Relaxed point defects in MgY2Te4 (Fd-3m)

Each is one defect in a periodic cell, named by the atoms that it adds and removes. Nearby atoms may have rearranged, and its site needn't be the most stable one. Unless it was free, the lattice is the bulk crystal's, which may come from another functional.

One interstitial H atom (HMg8Te32Y16, charge +1), loosely relaxed in r2SCAN+rVV10:
57
Lattice="0 0 12.484 0 -12.484 0 12.484 0 0" pbc="T T T"
Te 9.301 -12.413 0.03
Te 3.051 -6.192 0.046
Te 0.029 -3.156 0.023
Y 6.237 -0.004 0.001
Te 6.206 -9.404 0.134
Mg 1.441 -11.007 1.41
Mg 7.784 -4.675 1.545
Te 3.091 -9.283 3.029
Te 3.052 -3.08 3.039
Te 6.289 -12.415 3.078
Te 9.357 -9.407 3.056
Te 0.065 -6.189 3.051
Y 3.128 -6.091 3.096
Y 12.455 -3.114 3.092
Y 9.364 -0.007 3.1
Y 6.349 -9.369 3.193
Te 6.181 -6.308 3.158
Te 9.392 -3.068 3.157
Te 12.431 -0.039 3.165
H 1.951 -9.413 4.356
Mg 10.929 -7.762 4.676
Mg 4.694 -1.543 4.688
Te 0.127 -9.4 6.222
Te 6.227 -9.286 6.226
Te 3.173 -6.303 6.154
Y 6.251 -6.198 6.228
Y 9.367 -3.104 6.232
Te 12.442 -3.07 6.163
Y 0.011 -0.015 6.232
Te 9.432 -0.03 6.171
Te 3.09 -12.38 6.265
Te 9.315 -6.176 6.277
Te 6.295 -3.146 6.286
Y 3.208 -9.339 6.441
Mg 7.816 -10.966 7.813
Mg 1.549 -4.693 7.77
Te 0.034 -12.417 9.292
Y 12.453 -9.35 9.338
Te 6.282 -6.18 9.295
Y 9.354 -6.218 9.348
Te 9.307 -3.155 9.297
Y 3.105 -0.03 9.344
Te 3.053 -9.419 9.415
Te 9.388 -9.294 9.383
Te 12.426 -6.287 9.388
Te 3.162 -3.084 9.375
Y 6.241 -3.109 9.361
Te 6.173 -0.036 9.417
Mg 4.71 -7.758 10.94
Mg 10.903 -1.543 10.901
Te 12.375 -9.293 12.397
Te 9.388 -6.282 12.419
Y 3.099 -3.118 12.441
Te 6.169 -3.068 12.432
Te 3.169 -0.054 12.403
Y 9.308 -9.345 12.457
Y 12.456 -6.219 12.459
